Relaxed structures from a DFT study of these cases:
- Al on Ga's site with added H near the interface of amorphous HfO2 on amorphous InGa3Zn2O8
- Al on Ga's site near the interface of amorphous HfO2 on amorphous InGa3Zn2O8

They can include metastable forms and reference structures, such as a clean host or a free molecule. Learned potentials proposed many of the starting structures, and made any amorphous part.

A periodic cell (AlGa29HHf40In10O160Zn20, charge +1), relaxed in r2SCAN:
261
Lattice="11 0 0 0 11 0 0 0 25.96" pbc="T T T"
O 6.254 8.418 0.01
Ga 0.875 4.846 0.158
O 0.639 1.324 0.375
Ga 1.813 9.362 0.531
O 4.529 5.733 0.719
O 4.287 10.965 0.657
O 10.291 5.837 0.933
O 0.476 8.113 0.859
O 3.431 8.434 0.895
Zn 4.79 1.863 0.955
In 9.773 2.406 1.072
O 7.726 9.943 1.31
Zn 7.306 0.825 1.699
O 1.841 5.501 1.651
O 7.2 5.835 1.69
Zn 7.095 7.947 1.745
In 9.813 9.781 1.807
O 1.081 10.369 1.942
Zn 5.726 4.545 2
Ga 1.43 1.274 2.118
O 6.242 2.589 2.109
Ga 4.516 9.733 2.066
O 3.184 1.997 2.163
Ga 0.529 6.768 2.256
O 9.025 7.75 2.333
O 0.632 3.011 2.385
In 3.487 6.731 2.424
O 9.365 0.838 2.469
O 8.952 3.715 2.514
Ga 8.926 5.601 2.494
Zn 2.641 3.818 2.656
O 5.254 8.04 2.817
O 5.796 0.018 2.972
O 1.738 7.824 3.16
O 4.278 4.834 3.327
Zn 7.587 2.88 3.535
O 10.625 5.782 3.549
O 3.378 10.101 3.485
Zn 4.064 0.955 3.659
Ga 1.525 9.634 3.716
Ga 0.202 4.056 3.875
O 10.336 9.599 3.975
O 1.2 0.717 4.08
O 8.223 5.991 4.28
Ga 6.772 10.592 4.447
In 10.116 0.762 4.491
In 9.081 7.907 4.474
O 1.942 4.244 4.56
Ga 5.474 7.809 4.657
O 7.112 8.825 4.7
O 3.534 6.836 4.817
O 8.073 0.858 4.965
O 10.277 2.94 5.019
O 6.72 3.454 5.093
Ga 3.547 4.977 5.106
O 3.709 1.865 5.257
Ga 7.265 5.116 5.526
O 1.633 9.274 5.589
O 5.927 6.354 5.654
O 5.886 0.197 5.961
In 1.931 1.171 6.026
Ga 2.783 7.966 6.029
Zn 5.164 2.737 6.052
O 4.602 8.614 6.326
O 9.741 7.856 6.454
O 10.846 0.277 6.593
O 4.232 4.396 6.739
Zn 0.016 9.279 6.667
Ga 7.482 1.038 6.754
Ga 10.513 3.357 6.781
Ga 4.738 10.32 7.059
O 1.132 2.639 7.289
O 10.525 5.095 7.333
O 7.916 5.167 7.285
Zn 5.783 7.2 7.326
O 3.032 10.919 7.413
O 6.354 2.27 7.575
O 9.16 2.267 7.556
Ga 9.122 6.573 7.613
O 2.132 7.305 7.625
O 8.314 10.718 7.827
Ga 9.942 0.59 8.23
Zn 0.893 5.894 8.286
O 7.415 7.626 8.281
Ga 4.564 4.444 8.589
O 5.732 10.33 8.594
In 7.816 3.512 8.663
O 0.393 9.712 8.695
O 4.677 6.423 8.756
Ga 7.402 9.411 8.892
Ga 2.184 10.263 8.918
Zn 1.795 2.648 9.014
O 3.813 2.852 9.133
Zn 5.529 1.398 9.165
O 10.163 6.912 9.216
Ga 3.105 7.252 9.232
O 6.17 4.525 9.611
O 3.385 9.026 9.645
O 2.109 5.785 9.836
O 1.963 0.735 9.955
O 9.943 0.952 10.061
O 7.22 1.949 10.063
Ga 10.578 8.719 10.054
In 6.386 6.594 10.183
O 8.867 9.371 10.211
O 8.886 4.136 10.445
O 6.376 8.809 10.511
H 1.226 6.93 10.589
O 1.157 3.143 10.737
Ga 9.544 5.859 10.691
Ga 4.801 9.824 10.735
O 4.796 0.649 10.76
O 1.025 7.847 10.881
Ga 8.341 0.868 11.05
Zn 0.543 0.46 11.199
In 3.318 2.001 11.207
O 8.162 6.869 11.22
Zn 7.15 3.406 11.498
Ga 1.812 4.758 11.533
O 3.544 4.049 11.656
O 10.936 5.318 11.728
O 5.044 6.694 11.774
Ga 7.874 8.8 11.77
In 10.204 3.175 12.034
O 0.106 9.673 12.013
O 7.662 10.662 12.268
O 4.406 9.344 12.433
O 8.301 2.093 12.501
Ga 4.726 5.093 12.509
Al 0.965 8.132 12.705
O 10.935 1.361 12.812
O 2.747 0.965 12.919
O 6.232 4.154 12.931
O 1.991 6.467 12.896
Zn 5.595 8.022 13.204
O 1.3 3.784 13.303
O 7.492 8.191 13.433
O 10.504 7.436 13.462
Zn 10.318 10.522 13.522
Zn 3.385 10.251 13.682
O 9.683 4.214 13.833
Hf 0.204 5.552 13.917
Hf 7.36 0.835 14.122
Hf 1.506 1.98 14.116
O 1.971 8.686 14.129
O 4.295 5.312 14.343
Zn 8.839 7.407 14.585
O 5.67 2.071 14.69
Hf 3.102 6.963 14.728
O 8.886 10.706 14.782
Hf 5.752 4.072 15.023
O 4.837 7.994 14.982
O 0.548 10.951 15.083
O 6.074 10.651 15.265
O 8.391 2.16 15.356
O 1.636 5.658 15.403
O 2.944 2.452 15.508
O 7.352 5.084 15.575
O 3.265 10.608 15.566
O 0.244 2.372 15.691
O 10.058 5.956 15.656
Hf 9.161 4.069 15.852
Hf 9.905 0.912 16.124
Hf 4.563 1.035 16.119
O 7.891 7.858 16.207
Hf 1.488 9.523 16.193
Hf 6.126 8.896 16.43
O 2.624 7.708 16.617
O 10.944 8.14 16.701
O 5.384 3.982 16.989
O 10.954 4.171 17.135
Hf 0.679 6.258 17.12
Hf 1.788 3.048 17.161
O 5.434 7.227 17.544
O 10.165 10.42 17.486
O 5.929 1.25 17.595
O 8.42 4.316 17.735
Hf 6.852 5.696 17.776
Hf 9.11 8.534 17.753
O 3.479 1.929 17.895
O 9.481 1.875 17.89
O 4.93 9.752 17.93
O 7.491 9.77 17.86
O 2.147 10.096 17.928
O 2.19 4.863 18.037
Hf 3.65 8.127 18.436
O 1.019 1.776 18.514
O 8.224 6.893 18.704
Hf 5.271 2.896 18.776
Hf 10.027 3.687 18.937
O 10.736 5.809 18.939
O 1.625 7.542 18.994
Hf 10.067 0.445 19.248
Hf 6.399 10.984 19.205
Hf 2.676 0.531 19.316
O 6.047 4.834 19.379
O 10.12 8.491 19.545
O 3.816 6.516 19.69
O 6.91 2.141 19.777
Hf 1.769 5.651 19.939
O 4.629 0.961 19.982
O 3.245 9.459 20.1
O 8.353 10.838 20.111
O 0.764 10.838 20.201
O 0.725 3.911 20.317
O 8.84 4.569 20.298
O 4.197 3.47 20.422
O 9.85 2.107 20.457
Hf 9.454 6.54 20.466
Hf 0.955 8.811 20.525
O 6.133 9.77 20.906
O 2.373 1.634 21.117
Hf 4.745 5.355 21.157
Hf 7.603 3.268 21.288
O 0.4 6.822 21.285
O 8.043 7.715 21.327
Hf 0.559 2.287 21.52
O 2.657 5.602 21.752
Hf 8.083 9.66 21.8
Hf 4.371 9.063 21.852
O 10.262 9.479 21.934
Hf 4.221 2.029 21.984
O 6.638 4.925 21.964
O 5.29 7.199 22.018
O 2.28 8.46 22.146
O 6.235 2.149 22.503
O 9.132 5.754 22.517
O 4.243 10.98 22.513
O 8.72 2.798 22.917
O 4.251 3.982 22.886
Hf 7.226 6.702 22.953
O 0.502 3.472 23.114
Hf 1.636 6.784 23.074
O 0.433 0.938 23.219
O 7.145 8.748 23.468
O 8.66 10.778 23.484
Hf 10.658 10.161 23.737
Hf 9.688 4.353 23.833
O 3.186 1.726 24.012
O 0.346 8.222 23.981
O 4.259 8.93 24.004
Hf 7.122 2.209 24.4
O 3.094 6.353 24.411
O 0.305 5.796 24.497
O 5.791 5.969 24.455
Hf 3.938 10.87 24.545
O 6.079 0.328 24.702
Hf 1.287 2.165 24.656
Hf 4.145 4.478 24.768
O 8.424 6.715 24.768
O 1.929 10.32 24.947
O 8.042 3.966 25.007
Hf 7.497 9.952 25.135
Hf 4.625 7.46 25.333
O 5.44 3.014 25.4
Hf 10.189 7.363 25.386
O 10.685 3.49 25.508
O 2.338 3.814 25.466
O 9.604 9.434 25.49
Zn 7.22 5.505 25.782
O 8.227 1.302 25.884

A periodic cell (AlGa29HHf40In10O160Zn20, charge +1), relaxed in r2SCAN:
261
Lattice="11 0 0 0 11 0 0 0 25.96" pbc="T T T"
O 6.277 8.39 0.007
Ga 0.859 4.845 0.193
O 0.624 1.332 0.382
Ga 1.804 9.362 0.555
O 4.509 5.737 0.734
O 4.279 10.985 0.666
O 0.494 8.086 0.844
O 3.437 8.453 0.913
Zn 4.765 1.886 0.981
O 10.269 5.838 0.953
In 9.733 2.431 1.092
O 7.693 9.957 1.32
Zn 7.279 0.846 1.717
O 1.823 5.511 1.68
O 7.172 5.857 1.708
Zn 7.07 7.966 1.782
In 9.785 9.801 1.823
O 1.047 10.373 1.95
Ga 1.403 1.293 2.129
O 6.211 2.618 2.142
Zn 5.697 4.571 2.067
Ga 4.494 9.769 2.096
O 3.156 2.025 2.181
Ga 0.502 6.778 2.274
O 9.015 7.777 2.344
O 0.59 3.032 2.385
O 9.336 0.851 2.471
Ga 8.889 5.612 2.525
In 3.463 6.761 2.456
O 8.9 3.723 2.555
Zn 2.62 3.839 2.698
O 5.224 8.071 2.862
O 5.772 0.052 2.992
O 1.709 7.853 3.167
O 4.232 4.892 3.379
O 3.349 10.162 3.494
Zn 7.541 2.879 3.612
O 10.583 5.8 3.566
Zn 4.06 1.013 3.697
Ga 1.508 9.661 3.736
Ga 0.151 4.068 3.882
O 10.304 9.632 3.993
O 1.169 0.756 4.077
O 8.166 6.041 4.293
In 10.079 0.785 4.5
In 9.051 7.942 4.494
Ga 6.744 10.638 4.476
O 1.886 4.255 4.577
Ga 5.442 7.864 4.713
O 7.09 8.873 4.711
O 8.02 0.955 4.949
O 3.47 6.888 4.879
O 10.228 2.954 5.026
O 6.619 3.536 5.12
Ga 3.456 5.038 5.162
O 3.694 1.971 5.268
Ga 7.21 5.181 5.555
O 1.619 9.325 5.606
O 5.884 6.421 5.731
O 5.873 0.23 5.994
In 1.905 1.264 6.006
Ga 2.746 8.016 6.114
Zn 5.064 2.904 6.171
O 4.561 8.682 6.353
O 9.719 7.901 6.469
O 10.806 0.323 6.576
Zn 0.001 9.317 6.672
Ga 7.446 1.117 6.765
Ga 10.425 3.386 6.79
O 4.064 4.525 6.852
Ga 4.726 10.377 7.102
O 1.046 2.661 7.311
O 10.518 5.137 7.272
O 7.928 5.181 7.285
O 3.034 0.042 7.401
Zn 5.636 7.225 7.419
O 6.297 2.317 7.589
O 9.072 2.309 7.574
Ga 9.126 6.595 7.618
O 2.022 7.404 7.696
O 8.29 10.757 7.803
Ga 9.91 0.631 8.21
Zn 0.936 5.836 8.231
O 7.397 7.621 8.242
O 5.754 10.347 8.632
In 7.68 3.605 8.681
O 0.4 9.778 8.666
Ga 4.187 4.663 8.778
Ga 7.485 9.389 8.845
O 4.536 6.666 8.916
Ga 2.179 10.34 8.877
Zn 1.749 2.636 9.017
Zn 5.426 1.622 9.209
O 3.753 2.861 9.161
O 10.214 6.873 9.219
Ga 2.814 7.377 9.427
O 5.989 4.623 9.597
O 2.358 5.445 9.572
O 3.432 9.166 9.558
O 1.929 0.758 9.977
O 9.901 0.989 10.047
Ga 10.752 8.641 10.016
O 7.158 2.058 10.103
O 8.983 9.302 10.125
In 6.33 6.637 10.181
O 8.865 4.142 10.444
O 6.453 8.823 10.493
Ga 4.932 9.934 10.451
Ga 9.553 5.85 10.681
O 1.366 7.809 10.663
O 4.828 0.71 10.797
O 1.163 3.128 10.771
Ga 8.291 0.933 11.014
Zn 0.469 0.374 11.138
In 3.272 1.999 11.219
O 8.141 6.839 11.194
Ga 1.844 4.817 11.39
Zn 7.237 3.48 11.571
O 3.547 4.05 11.667
O 10.978 5.295 11.683
Ga 7.997 8.81 11.674
O 5.088 6.743 11.926
O 0.13 9.536 11.897
In 10.289 3.116 12.021
H 4.124 8.398 12.064
O 4.453 9.296 12.247
O 7.673 10.673 12.2
O 8.355 2.094 12.507
Ga 4.722 5.075 12.528
Al 1.112 8 12.496
O 0.002 1.264 12.804
O 2.092 6.35 12.793
O 2.854 0.915 12.945
O 6.239 4.168 12.97
O 1.301 3.694 13.344
Zn 5.928 7.852 13.341
O 10.665 7.392 13.386
O 7.743 8.26 13.39
Zn 10.399 10.386 13.477
Zn 3.405 10.18 13.626
O 9.712 4.18 13.803
Hf 0.265 5.487 13.866
O 2.12 8.617 13.931
Hf 7.427 0.811 14.09
Hf 1.568 1.905 14.115
O 4.295 5.27 14.369
Zn 9.043 7.478 14.594
O 5.736 2.03 14.7
Hf 3.156 6.938 14.694
O 8.945 10.685 14.727
O 4.912 7.981 14.922
O 0.566 10.816 15.041
Hf 5.724 4.019 15.052
O 6.126 10.611 15.244
O 8.468 2.137 15.34
O 1.666 5.682 15.361
O 3.04 2.431 15.494
O 3.317 10.548 15.522
O 7.316 5.067 15.577
O 10.074 5.954 15.595
O 0.406 2.202 15.761
Hf 9.121 4.092 15.802
Hf 9.948 0.86 16.111
Hf 4.601 0.986 16.107
O 7.952 7.909 16.148
Hf 1.561 9.48 16.184
Hf 6.167 8.886 16.45
O 2.706 7.713 16.572
O 10.982 8.114 16.679
O 5.391 3.947 17.023
O 10.95 4.133 17.045
Hf 0.676 6.208 17.084
Hf 1.829 3.002 17.153
O 5.466 7.19 17.519
O 10.137 10.391 17.495
O 5.939 1.207 17.604
O 8.43 4.28 17.709
Hf 9.132 8.509 17.748
Hf 6.845 5.635 17.803
O 9.511 1.839 17.881
O 3.49 1.881 17.89
O 4.934 9.717 17.928
O 7.489 9.718 17.897
O 2.129 10.132 17.896
O 2.177 4.843 18.005
Hf 3.68 8.081 18.438
O 1.036 1.808 18.563
O 8.227 6.861 18.675
Hf 5.27 2.848 18.802
Hf 10.05 3.655 18.898
O 10.74 5.776 18.898
O 1.649 7.523 18.964
Hf 6.404 10.956 19.232
Hf 10.065 0.427 19.259
Hf 2.667 0.524 19.334
O 6.063 4.78 19.41
O 10.134 8.449 19.539
O 3.834 6.467 19.671
O 6.913 2.099 19.789
Hf 1.774 5.633 19.924
O 4.623 0.941 19.992
O 3.244 9.426 20.084
O 8.357 10.812 20.121
O 0.769 10.8 20.18
O 0.717 3.917 20.319
O 8.843 4.534 20.254
O 4.182 3.448 20.43
Hf 9.455 6.507 20.447
O 9.848 2.094 20.46
Hf 0.965 8.782 20.514
O 6.132 9.755 20.932
O 2.353 1.625 21.134
Hf 4.739 5.327 21.181
Hf 7.615 3.254 21.287
O 0.407 6.798 21.259
O 8.047 7.692 21.312
Hf 0.545 2.307 21.538
O 2.655 5.596 21.743
Hf 8.096 9.634 21.813
Hf 4.36 9.05 21.866
O 10.264 9.475 21.931
Hf 4.205 2.018 22.007
O 6.638 4.902 21.974
O 5.289 7.185 22.013
O 2.277 8.441 22.147
O 6.223 2.141 22.498
O 9.138 5.722 22.466
O 4.213 10.968 22.518
O 8.702 2.815 22.937
O 4.239 3.978 22.9
Hf 7.233 6.678 22.944
O 0.473 3.487 23.131
Hf 1.625 6.763 23.08
O 0.422 0.94 23.229
O 7.191 8.709 23.489
O 8.661 10.767 23.49
Hf 10.655 10.155 23.741
Hf 9.648 4.387 23.875
O 3.165 1.721 24.02
O 0.324 8.206 23.968
O 4.27 8.925 24.013
Hf 7.101 2.2 24.404
O 3.095 6.359 24.405
O 0.307 5.792 24.517
O 5.788 5.964 24.463
Hf 3.918 10.864 24.558
O 6.062 0.311 24.687
Hf 1.263 2.179 24.668
O 8.47 6.581 24.731
Hf 4.135 4.479 24.788
O 1.915 10.299 24.955
O 8.017 3.935 25.051
Hf 7.488 9.956 25.15
O 5.418 3.001 25.402
Hf 10.184 7.358 25.396
Hf 4.626 7.457 25.354
O 10.664 3.496 25.527
O 2.323 3.822 25.479
O 9.591 9.415 25.501
Zn 7.195 5.489 25.808
O 8.2 1.285 25.89

A periodic cell (AlGa29HHf40In10O160Zn20, charge +1), relaxed in r2SCAN:
261
Lattice="11 0 0 0 11 0 0 0 25.96" pbc="T T T"
O 6.298 8.368 0.004
Ga 0.87 4.826 0.204
O 0.636 1.322 0.38
Ga 1.814 9.348 0.555
O 4.519 5.724 0.731
O 4.282 10.977 0.661
O 0.532 8.047 0.823
O 3.453 8.446 0.91
Zn 4.768 1.877 0.992
O 10.276 5.82 0.954
In 9.735 2.428 1.094
O 7.695 9.95 1.321
Zn 7.282 0.842 1.72
O 1.836 5.499 1.685
O 7.181 5.855 1.714
Zn 7.081 7.961 1.791
In 9.787 9.805 1.827
O 1.041 10.358 1.942
Ga 1.405 1.287 2.132
O 6.219 2.614 2.141
Zn 5.709 4.567 2.084
Ga 4.5 9.766 2.097
O 3.159 2.019 2.184
Ga 0.509 6.767 2.274
O 9.037 7.776 2.336
O 0.591 3.029 2.38
O 9.336 0.851 2.472
Ga 8.896 5.601 2.533
In 3.467 6.761 2.462
O 8.897 3.714 2.557
Zn 2.637 3.833 2.708
O 5.23 8.071 2.862
O 5.77 0.051 2.989
O 1.709 7.849 3.163
O 4.241 4.902 3.383
O 3.344 10.156 3.485
Zn 7.549 2.863 3.625
O 10.59 5.791 3.565
Zn 4.051 1.001 3.71
Ga 1.503 9.657 3.737
Ga 0.165 4.063 3.885
O 10.308 9.638 3.989
O 1.172 0.755 4.071
O 8.173 6.049 4.292
In 10.083 0.791 4.506
In 9.061 7.948 4.492
Ga 6.745 10.646 4.476
O 1.898 4.26 4.574
Ga 5.445 7.878 4.716
O 7.099 8.88 4.697
O 8.019 0.971 4.943
O 3.466 6.902 4.888
O 10.239 2.959 5.032
O 6.608 3.553 5.107
Ga 3.462 5.053 5.168
O 3.684 1.968 5.271
Ga 7.208 5.191 5.551
O 1.62 9.333 5.604
O 5.887 6.434 5.729
O 5.872 0.237 5.988
In 1.899 1.256 6.021
Ga 2.756 8.035 6.131
Zn 5.06 2.903 6.165
O 4.57 8.697 6.351
O 9.732 7.912 6.462
O 10.809 0.332 6.571
Zn 0.013 9.328 6.692
Ga 7.449 1.117 6.768
Ga 10.432 3.402 6.798
O 4.072 4.53 6.847
Ga 4.735 10.386 7.121
O 1.044 2.663 7.323
O 7.923 5.199 7.281
O 10.519 5.153 7.28
O 3.034 0.042 7.41
Zn 5.648 7.241 7.42
O 6.297 2.327 7.579
O 9.078 2.322 7.574
Ga 9.11 6.623 7.615
O 2.027 7.453 7.721
O 8.302 10.771 7.806
Ga 9.921 0.644 8.22
Zn 0.928 5.894 8.228
O 7.398 7.654 8.241
O 5.76 10.397 8.638
In 7.674 3.612 8.67
O 0.399 9.824 8.679
Ga 4.204 4.681 8.77
O 4.532 6.669 8.897
Ga 7.446 9.426 8.859
Ga 2.195 10.367 8.909
Zn 1.746 2.671 9.033
Zn 5.44 1.555 9.178
O 3.748 2.897 9.168
O 10.207 6.904 9.205
Ga 2.829 7.413 9.464
O 6.001 4.633 9.607
O 2.347 5.49 9.581
O 3.441 9.194 9.595
O 1.927 0.799 9.991
Ga 10.74 8.677 10.018
O 9.907 1.023 10.06
O 7.16 2.058 10.086
O 8.972 9.331 10.134
In 6.312 6.66 10.191
O 8.857 4.155 10.437
O 6.436 8.848 10.498
Ga 9.536 5.87 10.648
O 1.337 7.839 10.672
Ga 4.871 9.918 10.655
O 4.815 0.741 10.783
O 1.13 3.176 10.785
Ga 8.287 0.942 11.009
Zn 0.478 0.414 11.161
In 3.293 2.042 11.214
O 8.141 6.857 11.186
Ga 1.83 4.872 11.362
Zn 7.188 3.486 11.541
O 3.499 4.077 11.714
O 10.957 5.335 11.671
Ga 7.981 8.813 11.675
O 5.061 6.729 11.883
O 0.132 9.584 11.909
In 10.248 3.131 11.981
O 7.701 10.688 12.214
O 4.528 9.419 12.385
O 8.319 2.116 12.503
Ga 4.717 5.101 12.525
Al 1.111 8.054 12.504
O 10.967 1.304 12.828
O 2.044 6.393 12.814
O 2.824 0.995 12.947
O 6.204 4.144 12.975
Zn 5.74 8.13 13.148
O 1.259 3.732 13.42
O 10.627 7.452 13.392
O 7.632 8.268 13.373
Zn 10.345 10.406 13.467
Zn 3.457 10.274 13.619
O 9.649 4.235 13.748
Hf 0.197 5.528 13.801
O 2.077 8.662 13.985
Hf 7.41 0.827 14.076
Hf 1.533 1.924 14.125
O 4.251 5.287 14.381
Zn 8.974 7.531 14.528
Hf 3.243 7.077 14.642
O 5.722 2.046 14.704
O 8.899 10.68 14.74
O 4.947 8.015 14.925
Hf 5.706 4.039 15.04
O 0.502 10.78 15.048
H 2.304 4.742 15.107
O 8.483 2.152 15.329
O 1.768 5.526 15.332
O 6.111 10.633 15.276
O 3.007 2.536 15.515
O 3.263 10.622 15.522
O 7.313 5.071 15.571
O 10.16 5.932 15.583
O 0.413 2.138 15.816
Hf 9.111 4.103 15.771
Hf 9.92 0.834 16.126
Hf 4.606 1.004 16.112
O 7.986 7.894 16.146
Hf 1.533 9.465 16.16
Hf 6.201 8.888 16.441
O 2.681 7.65 16.526
O 0.001 8.071 16.707
O 5.4 3.923 17.023
O 10.954 4.096 17.052
Hf 0.681 6.159 17.132
Hf 1.809 2.932 17.21
O 5.472 7.175 17.495
O 10.161 10.362 17.507
O 5.942 1.19 17.614
O 8.433 4.27 17.684
Hf 6.838 5.622 17.801
Hf 9.151 8.482 17.753
O 3.485 1.834 17.897
O 9.493 1.804 17.904
O 4.955 9.687 17.93
O 7.514 9.707 17.895
O 2.17 10.042 17.896
O 2.182 4.812 17.995
Hf 3.682 8.064 18.416
O 1.024 1.704 18.59
O 8.225 6.841 18.675
Hf 5.278 2.828 18.807
Hf 10.019 3.622 18.891
O 10.734 5.765 18.878
O 1.658 7.474 18.952
Hf 6.422 10.936 19.238
Hf 10.096 0.398 19.272
Hf 2.686 0.454 19.343
O 6.062 4.764 19.407
O 10.143 8.414 19.55
O 3.845 6.45 19.665
O 6.922 2.084 19.793
Hf 1.797 5.602 19.936
O 4.636 0.913 19.997
O 3.265 9.383 20.085
O 8.374 10.791 20.127
O 8.835 4.513 20.243
O 0.794 10.741 20.194
O 0.724 3.885 20.275
O 4.179 3.429 20.426
O 9.855 2.071 20.473
Hf 9.454 6.485 20.451
Hf 0.977 8.736 20.517
O 6.147 9.735 20.938
O 2.361 1.597 21.127
Hf 4.755 5.306 21.179
Hf 7.627 3.225 21.302
O 0.42 6.752 21.253
O 8.053 7.669 21.311
Hf 0.56 2.297 21.537
O 2.669 5.566 21.745
Hf 8.114 9.612 21.818
Hf 4.377 9.023 21.871
O 10.276 9.445 21.934
Hf 4.209 1.995 22.007
O 6.649 4.878 21.973
O 5.302 7.16 22.014
O 2.288 8.406 22.146
O 6.231 2.118 22.497
O 9.147 5.695 22.452
O 4.216 10.944 22.515
O 4.254 3.958 22.899
Hf 7.245 6.655 22.948
O 8.706 2.802 22.956
O 0.479 3.482 23.121
Hf 1.634 6.734 23.089
O 0.428 0.927 23.223
O 7.216 8.681 23.495
O 8.678 10.745 23.491
Hf 10.673 10.136 23.743
Hf 9.646 4.383 23.893
O 3.169 1.702 24.012
O 0.331 8.18 23.963
O 4.284 8.906 24.014
Hf 7.104 2.181 24.412
O 3.111 6.344 24.401
O 0.318 5.773 24.522
O 5.803 5.946 24.463
Hf 3.923 10.846 24.556
O 6.07 0.289 24.68
Hf 1.268 2.167 24.665
O 8.498 6.523 24.72
Hf 4.146 4.463 24.789
O 1.918 10.277 24.947
O 8.023 3.909 25.074
Hf 7.5 9.943 25.154
O 5.42 2.98 25.4
Hf 10.196 7.343 25.401
Hf 4.642 7.44 25.362
O 10.673 3.48 25.525
O 2.332 3.808 25.474
O 9.605 9.397 25.506
Zn 7.202 5.471 25.818
O 8.206 1.26 25.887
